Relaxed structures from a DFT study of OCHNCHO adsorbed on Cu(111)

They can include metastable forms and reference structures, such as a clean host or a free molecule. Learned potentials proposed many of the starting structures, and made any amorphous part.

A slab (C2Cu64H2NO2), relaxed in rev-vdW-DF2 with the first 32 atoms held:
71
Lattice="10.2041 0 0 -5.102 8.837 0 0 0 22.5" pbc="T T F"
Cu 1.276 0.736 6
Cu 3.826 0.736 6
Cu 6.378 0.736 6
Cu 8.929 0.736 6
Cu 0 2.946 6
Cu 2.551 2.946 6
Cu 5.102 2.946 6
Cu 7.653 2.946 6
Cu -1.276 5.155 6
Cu 1.275 5.155 6
Cu 3.826 5.155 6
Cu 6.378 5.155 6
Cu -2.551 7.364 6
Cu 0 7.364 6
Cu 2.551 7.364 6
Cu 5.102 7.364 6
Cu 0 0 8.083
Cu 2.551 0 8.083
Cu 5.102 0 8.083
Cu 7.653 0 8.083
Cu -1.276 2.209 8.083
Cu 1.275 2.209 8.083
Cu 3.826 2.209 8.083
Cu 6.378 2.209 8.083
Cu -2.551 4.418 8.083
Cu 0 4.418 8.083
Cu 2.551 4.418 8.083
Cu 5.102 4.418 8.083
Cu -3.827 6.628 8.083
Cu -1.276 6.628 8.083
Cu 1.276 6.628 8.083
Cu 3.826 6.628 8.083
Cu 2.52 1.496 10.134
Cu 5.068 1.494 10.131
Cu 3.787 3.705 10.135
Cu 6.342 3.701 10.131
Cu -2.582 5.906 10.139
Cu -0.03 5.908 10.145
Cu 5.067 5.906 10.134
Cu -3.858 8.118 10.129
Cu -1.304 8.12 10.139
Cu -0.045 1.497 10.189
Cu 7.639 1.481 10.156
Cu -1.288 3.689 10.174
Cu 1.225 3.687 10.176
Cu 2.521 5.932 10.176
Cu 1.263 8.108 10.174
Cu 3.782 8.127 10.189
Cu 1.282 0.737 12.161
Cu 3.791 0.758 12.202
Cu 6.299 0.777 12.162
Cu 2.532 2.965 12.194
Cu 5.056 2.972 12.2
Cu 7.579 2.993 12.162
Cu -1.321 5.195 12.197
Cu 1.234 5.179 12.188
Cu 3.8 5.161 12.194
Cu 6.341 5.174 12.202
Cu -2.58 7.381 12.204
Cu -0.057 7.384 12.197
Cu 5.105 7.358 12.161
Cu 8.889 0.759 12.26
Cu -0.029 2.983 12.334
Cu 2.504 7.371 12.334
N 8.872 0.769 14.253
O -0.191 2.75 14.412
O 2.625 7.628 14.412
C -0.757 1.782 14.946
C 3.181 8.602 14.946
H -0.801 1.734 16.053
H 3.201 8.664 16.053

A slab (C2Cu64H2NO2), relaxed in rev-vdW-DF2 with the first 32 atoms held:
71
Lattice="10.2041 0 0 -5.102 8.837 0 0 0 22.5" pbc="T T F"
Cu 1.276 0.736 6
Cu 3.826 0.736 6
Cu 6.378 0.736 6
Cu 8.929 0.736 6
Cu 0 2.946 6
Cu 2.551 2.946 6
Cu 5.102 2.946 6
Cu 7.653 2.946 6
Cu -1.276 5.155 6
Cu 1.275 5.155 6
Cu 3.826 5.155 6
Cu 6.378 5.155 6
Cu -2.551 7.364 6
Cu 0 7.364 6
Cu 2.551 7.364 6
Cu 5.102 7.364 6
Cu 0 0 8.083
Cu 2.551 0 8.083
Cu 5.102 0 8.083
Cu 7.653 0 8.083
Cu -1.276 2.209 8.083
Cu 1.275 2.209 8.083
Cu 3.826 2.209 8.083
Cu 6.378 2.209 8.083
Cu -2.551 4.418 8.083
Cu 0 4.418 8.083
Cu 2.551 4.418 8.083
Cu 5.102 4.418 8.083
Cu -3.827 6.628 8.083
Cu -1.276 6.628 8.083
Cu 1.276 6.628 8.083
Cu 3.826 6.628 8.083
Cu -0.027 1.483 10.136
Cu 2.527 1.491 10.129
Cu 5.071 1.496 10.14
Cu 7.622 1.485 10.14
Cu -1.308 3.696 10.141
Cu 6.345 3.696 10.136
Cu -2.584 5.912 10.13
Cu -1.302 8.121 10.13
Cu 1.246 8.118 10.136
Cu 1.243 3.709 10.163
Cu 3.794 3.733 10.179
Cu -0.016 5.899 10.169
Cu 2.511 5.897 10.182
Cu 5.052 5.916 10.187
Cu -3.866 8.107 10.162
Cu 3.816 8.102 10.169
Cu 1.257 0.777 12.182
Cu 3.799 0.759 12.202
Cu 6.334 0.766 12.207
Cu 8.887 0.763 12.195
Cu -0.068 2.929 12.182
Cu 2.52 2.933 12.173
Cu 5.068 2.966 12.201
Cu 7.607 2.954 12.208
Cu 6.365 5.15 12.168
Cu -1.34 5.163 12.187
Cu -2.542 7.386 12.175
Cu -0.037 7.397 12.19
Cu 2.489 7.425 12.165
Cu 1.182 5.131 12.284
Cu 3.767 5.2 12.3
Cu 5.128 7.41 12.284
N 3.441 5.776 14.238
O 1.33 4.907 14.371
O 5.26 7.154 14.367
C 2.349 5.353 14.923
C 4.361 6.501 14.922
H 2.368 5.439 16.028
H 4.281 6.526 16.028
